Relaxed point defects in SiC (P63mc)

Each is one defect in a periodic cell, named by the atoms that it adds and removes. Nearby atoms may have rearranged, and its site needn't be the most stable one. Unless it was free, the lattice is the bulk crystal's, which may come from another functional.

Sc in place of one Si atom (C114ScSi113, charge -1), relaxed in r2SCAN:
228
Lattice="10.7747 7.9982 0 -1.5392 13.3303 0 3.0785 0 15.1058" pbc="T T T"
Si 4.62 8.002 0
Si 7.696 7.952 0.001
Si 10.773 7.999 0
Si 6.116 10.691 0.001
Si 9.278 10.689 0.001
Si 7.698 13.329 0
C 0.016 1.771 0.646
C 1.541 4.443 0.625
C 4.615 4.443 0.628
C 0.006 7.113 0.629
C 3.078 7.11 0.628
C 6.144 7.101 0.646
C 9.248 7.099 0.646
C 1.536 9.778 0.628
C 4.603 9.773 0.646
C 7.697 9.777 0.583
C 0.001 12.44 0.628
C 3.079 12.444 0.624
C 6.155 12.46 0.646
C 9.24 12.458 0.646
C 1.545 15.106 0.628
C 4.619 15.114 0.628
C 7.698 15.11 0.628
C 6.157 17.774 0.624
C 9.237 17.768 0.628
Si 1.539 4.442 2.511
Si 4.617 4.444 2.513
Si 0.002 7.112 2.513
Si 3.078 7.11 2.514
Si 6.153 7.108 2.519
Si 9.242 7.106 2.519
Si 1.539 9.776 2.513
Si 4.613 9.775 2.519
Si 7.698 9.777 2.488
Si 10.782 9.773 2.519
Si 0.002 12.44 2.514
Si 3.081 12.442 2.511
Si 6.158 12.45 2.519
Si 9.238 12.449 2.519
Si 1.542 15.107 2.513
Si 4.62 15.111 2.513
Si 7.698 15.111 2.514
Si 6.158 17.776 2.511
Si 9.238 17.773 2.513
C 1.546 0.886 3.145
C 3.08 3.554 3.14
C 1.541 6.22 3.139
C 4.615 6.219 3.145
C 7.697 6.22 3.142
C 0.002 8.887 3.142
C 3.076 8.886 3.144
C 6.159 8.889 3.135
C 9.235 8.888 3.135
C 1.542 11.552 3.139
C 4.619 11.556 3.143
C 7.698 11.554 3.136
C 10.777 11.554 3.142
C 3.082 14.22 3.139
C 6.159 14.226 3.145
C 9.237 14.226 3.145
C 4.619 16.888 3.14
C 7.697 16.888 3.141
C 9.241 19.548 3.146
Si 1.546 0.887 5.029
Si 3.08 3.555 5.027
Si 1.541 6.224 5.025
Si 4.616 6.221 5.029
Si 7.695 6.22 5.026
Si 0.003 8.89 5.028
Si 3.079 8.887 5.028
Si 6.159 8.889 5.022
Si 9.234 8.888 5.024
Si 1.545 11.552 5.025
Si 4.622 11.554 5.028
Si 7.7 11.554 5.024
Si 10.778 11.557 5.027
Si 3.085 14.219 5.025
Si 6.161 14.223 5.03
Si 9.237 14.226 5.028
Si 4.619 16.886 5.027
Si 7.697 16.89 5.028
Si 9.239 19.552 5.03
C 1.543 2.667 5.648
C 7.692 7.996 5.643
C 10.777 7.999 5.646
C 9.238 10.666 5.646
C 1.55 13.327 5.646
C 10.777 13.339 5.645
C 4.62 2.666 5.652
C 3.078 5.332 5.654
C 6.156 5.332 5.653
C 1.541 8 5.653
C 4.619 7.999 5.651
C 0.005 10.667 5.655
C 3.083 10.665 5.653
C 6.161 10.666 5.652
C 4.624 13.332 5.653
C 7.7 13.333 5.652
C 6.159 16 5.655
C 9.237 16.003 5.654
C 7.698 18.666 5.654
Si 1.539 2.665 7.542
Si 4.617 2.665 7.547
Si 3.077 5.33 7.548
Si 6.156 5.332 7.547
Si 1.541 8 7.547
Si 4.62 7.998 7.545
Si 7.692 7.996 7.536
Si 10.776 8.002 7.541
Si 3.083 10.665 7.546
Si 6.163 10.664 7.547
Si 9.24 10.664 7.541
Si 1.548 13.327 7.537
Si 4.623 13.33 7.547
Si 7.702 13.33 7.547
Si 10.776 13.338 7.537
Si 6.159 15.999 7.548
Si 9.237 16.002 7.548
Si 7.697 18.668 7.548
Si 10.777 18.667 7.549
C 3.078 3.553 8.178
C 6.156 3.554 8.177
C 1.541 6.225 8.176
C 4.616 6.221 8.177
C 7.693 6.22 8.176
C 3.081 8.887 8.175
C 6.156 8.887 8.175
C 9.221 8.879 8.153
C 12.332 8.878 8.153
C 1.545 11.552 8.177
C 4.623 11.553 8.177
C 7.701 11.554 8.178
C 10.777 11.573 8.153
C 3.085 14.217 8.176
C 6.162 14.22 8.177
C 9.238 14.226 8.176
C 7.697 16.89 8.177
C 10.777 16.889 8.178
C 9.237 19.555 8.178
Si 9.244 8.892 10.047
Si 12.308 8.891 10.047
Si 10.777 11.545 10.047
Si 3.075 3.551 10.07
Si 6.155 3.553 10.066
Si 1.541 6.218 10.067
Si 4.619 6.22 10.067
Si 7.698 6.224 10.067
Si 3.08 8.887 10.063
Si 6.161 8.89 10.067
Si 1.539 11.555 10.067
Si 4.621 11.555 10.067
Si 7.703 11.552 10.07
Si 3.078 14.22 10.067
Si 6.162 14.22 10.066
Si 9.238 14.218 10.067
Si 7.696 16.891 10.066
Si 10.775 16.886 10.068
Si 9.236 19.558 10.071
C 10.776 9.776 10.527
C 3.082 1.775 10.694
C 4.617 4.443 10.693
C 7.691 4.443 10.689
C 3.081 7.113 10.69
C 6.157 7.111 10.693
C 9.233 7.11 10.694
C 1.542 9.773 10.689
C 4.616 9.777 10.689
C 7.695 9.776 10.694
C 3.08 12.441 10.693
C 6.16 12.443 10.692
C 9.238 12.446 10.694
C 12.316 12.444 10.695
C 4.623 15.105 10.689
C 7.699 15.115 10.689
C 10.778 15.109 10.693
C 9.236 17.776 10.693
C 10.778 20.438 10.695
Si 3.109 1.793 12.594
Si 4.624 4.445 12.584
Si 7.687 4.434 12.579
Si 3.092 7.122 12.58
Si 6.161 7.115 12.584
Si 9.234 7.076 12.593
Si 1.544 9.758 12.58
Si 4.602 9.781 12.58
Si 7.666 9.795 12.593
Si 3.073 12.443 12.584
Si 6.153 12.446 12.584
Si 9.206 12.461 12.594
Si 12.346 12.459 12.594
Si 4.633 15.105 12.58
Si 7.692 15.124 12.58
Si 10.777 15.102 12.584
Si 9.235 17.768 12.584
Si 10.774 20.404 12.594
Sc 10.775 9.777 12.667
C 4.662 2.664 13.205
C 6.158 5.337 13.207
C 9.212 5.297 13.206
C 3.102 5.369 13.205
C 4.623 8.01 13.208
C 7.697 8.001 13.213
C 3.067 10.663 13.207
C 6.114 10.666 13.205
C 1.536 13.33 13.212
C 4.614 13.329 13.207
C 10.776 13.329 13.212
C 7.675 13.37 13.206
C 6.158 15.999 13.206
C 9.239 15.994 13.208
C 12.322 15.987 13.207
C 10.795 18.623 13.206
C 10.774 7.761 13.29
C 9.031 10.785 13.289
C 12.52 10.782 13.29
Si 4.625 2.664 15.098
Si 3.082 5.338 15.098
Si 6.157 5.334 15.099
Si 9.231 5.33 15.098
Si 4.62 8.003 15.101
Si 3.075 10.664 15.101
Si 6.152 10.665 15.098
Si 4.616 13.331 15.1
Si 7.696 13.339 15.098
Si 6.157 15.998 15.099
Si 9.238 15.997 15.1
Si 12.318 15.993 15.101
Si 10.779 18.658 15.098

Cr in place of one Si atom (C54CrSi53, charge -4), loosely relaxed in r2SCAN:
108
Lattice="9.2355 0 0 4.6177 7.9982 0 0 0 15.1058" pbc="T T T"
Si 9.238 5.321 0.001
Si 7.693 7.99 0
C 3.084 1.765 0.64
C 6.15 1.766 0.646
C 9.236 1.771 0.611
C 4.618 4.435 0.623
C 7.702 4.442 0.638
C 10.778 4.444 0.639
C 6.164 7.101 0.635
C 9.238 7.105 0.624
C 12.305 7.102 0.643
Si 3.082 1.784 2.512
Si 6.165 1.791 2.525
Si 9.243 1.791 2.501
Si 4.628 4.459 2.511
Si 7.706 4.461 2.514
Si 10.775 4.459 2.512
Si 6.167 7.124 2.512
Si 9.237 7.12 2.508
Si 12.32 7.127 2.522
C 1.545 0.909 3.143
C 4.627 0.907 3.149
C 7.708 0.912 3.141
C 3.088 3.576 3.141
C 6.166 3.578 3.141
C 9.244 3.572 3.142
C 4.626 6.241 3.14
C 7.704 6.241 3.147
C 10.782 6.242 3.148
Si 1.553 0.916 5.024
Si 4.637 0.919 5.027
Si 7.708 0.916 5.021
Si 3.098 3.586 5.026
Si 6.169 3.582 5.024
Si 9.249 3.583 5.023
Si 4.629 6.248 5.023
Si 7.71 6.249 5.024
Si 10.792 6.253 5.025
C 3.1 0.033 5.649
C 9.254 5.37 5.648
C 6.173 0.032 5.656
C 9.253 0.032 5.655
C 1.559 2.701 5.65
C 4.635 2.7 5.663
C 7.713 2.699 5.654
C 6.173 5.365 5.659
C 12.331 5.365 5.663
Si 3.098 0.015 7.544
Si 6.164 0.012 7.549
Si 1.554 2.681 7.549
Si 9.252 5.35 7.541
Si 0.014 0.018 7.559
Si 4.628 2.677 7.561
Si 7.713 2.679 7.556
Si 3.086 5.345 7.561
Si 6.171 5.346 7.559
C 1.562 0.892 8.164
C 4.628 0.893 8.18
C 7.699 0.894 8.165
C 3.087 3.562 8.184
C 6.17 3.562 8.182
C 9.248 3.575 8.166
C 4.629 6.23 8.18
C 7.709 6.229 8.18
C 10.781 6.232 8.179
Si 1.516 0.884 10.076
Si 4.627 0.888 10.071
Si 7.735 0.895 10.073
Si 3.082 3.548 10.078
Si 6.166 3.546 10.078
Si 9.234 3.515 10.084
Si 4.622 6.22 10.077
Si 7.688 6.207 10.077
Si 10.785 6.215 10.07
C 9.243 1.758 10.63
C 3.08 1.762 10.689
C 6.163 1.76 10.692
C 4.618 4.432 10.698
C 7.702 4.431 10.693
C 10.773 4.433 10.687
C 6.161 7.096 10.692
C 9.235 7.097 10.692
C 12.309 7.099 10.69
Si 3.062 1.765 12.582
Si 6.165 1.768 12.584
Si 4.617 4.428 12.59
Si 7.694 4.399 12.585
Si 10.774 4.422 12.579
Si 6.131 7.091 12.584
Si 9.226 7.089 12.589
Si 12.319 7.094 12.581
Cr 9.257 1.76 12.667
C 4.611 2.634 13.204
C 1.613 2.707 13.241
C 6.162 5.309 13.205
C 9.228 5.31 13.207
C 12.303 5.319 13.201
C 4.605 7.868 13.249
C 7.684 7.976 13.205
C 10.761 7.975 13.205
C 7.61 2.683 13.26
Si 4.613 2.647 15.096
Si 1.553 2.666 15.1
Si 7.679 2.662 15.101
Si 6.161 5.323 15.096
Si 12.306 5.325 15.093
Si 4.615 7.971 15.093
Si 10.772 7.988 15.102

Cr in place of one Si atom (C54CrSi53, charge -3, atomic moments summing to 3.1 μB), loosely relaxed in r2SCAN:
108
Lattice="9.2355 0 0 4.6177 7.9982 0 0 0 15.1058" pbc="T T T"
C 3.083 1.769 0.642
C 6.154 1.77 0.637
C 9.235 1.775 0.627
C 4.615 4.439 0.62
C 7.696 4.448 0.641
C 10.772 4.448 0.642
C 6.162 7.102 0.641
C 9.235 7.108 0.629
C 12.307 7.108 0.637
Si 3.081 1.776 2.511
Si 6.16 1.774 2.507
Si 9.243 1.785 2.508
Si 4.618 4.446 2.502
Si 10.774 4.449 2.511
Si 7.706 4.452 2.514
Si 6.169 7.115 2.514
Si 9.24 7.114 2.509
Si 12.31 7.115 2.508
C 1.544 0.895 3.147
C 4.624 0.896 3.149
C 7.704 0.896 3.143
C 3.086 3.562 3.144
C 6.163 3.562 3.14
C 9.241 3.562 3.148
C 4.624 6.228 3.14
C 10.781 6.227 3.15
C 7.704 6.229 3.152
Si 1.546 0.898 5.026
Si 4.627 0.899 5.028
Si 7.709 0.9 5.026
Si 3.089 3.566 5.027
Si 6.169 3.567 5.026
Si 9.242 3.564 5.028
Si 4.63 6.233 5.025
Si 7.707 6.232 5.027
Si 10.784 6.233 5.027
C 0.011 0.012 5.656
C 3.095 0.013 5.652
C 6.167 0.013 5.651
C 1.554 2.681 5.654
C 4.632 2.681 5.659
C 7.706 2.679 5.655
C 3.092 5.347 5.659
C 6.17 5.346 5.658
C 9.25 5.351 5.651
Si 3.087 0.006 7.545
Si 6.16 0.006 7.545
Si 9.243 5.341 7.544
Si 9.241 0.011 7.556
Si 1.542 2.671 7.554
Si 4.624 2.672 7.558
Si 7.705 2.67 7.556
Si 3.084 5.34 7.559
Si 6.166 5.341 7.557
C 1.557 0.886 8.16
C 4.62 0.891 8.177
C 7.685 0.885 8.162
C 3.08 3.558 8.183
C 6.161 3.559 8.182
C 9.239 3.575 8.158
C 4.621 6.226 8.181
C 7.704 6.227 8.177
C 10.776 6.226 8.178
Si 1.518 0.891 10.071
Si 4.612 0.89 10.078
Si 7.705 0.892 10.076
Si 3.07 3.548 10.083
Si 6.156 3.549 10.082
Si 9.228 3.533 10.071
Si 4.614 6.22 10.082
Si 7.688 6.214 10.076
Si 10.775 6.213 10.078
C 9.221 1.767 10.529
C 3.07 1.765 10.692
C 6.145 1.768 10.687
C 4.611 4.436 10.696
C 7.69 4.441 10.687
C 10.763 4.437 10.692
C 6.154 7.1 10.687
C 9.229 7.102 10.692
C 12.304 7.099 10.687
Cr 9.219 1.76 12.547
Si 3.046 1.771 12.594
Si 6.167 1.778 12.586
Si 4.612 4.434 12.595
Si 7.688 4.416 12.589
Si 10.761 4.413 12.595
Si 6.134 7.106 12.59
Si 9.229 7.1 12.592
Si 12.324 7.111 12.587
C 4.604 2.638 13.193
C 6.156 5.324 13.195
C 9.224 5.324 13.21
C 12.292 5.326 13.196
C 7.689 7.981 13.21
C 10.762 7.985 13.206
C 1.628 2.714 13.27
C 7.575 2.73 13.253
C 4.618 7.847 13.256
Si 1.546 2.666 15.098
Si 4.615 2.654 15.083
Si 7.681 2.669 15.083
Si 6.154 5.326 15.081
Si 9.231 5.325 15.103
Si 12.306 5.331 15.085
Si 4.616 7.978 15.082
Si 7.69 7.992 15.103
Si 10.775 7.996 15.101
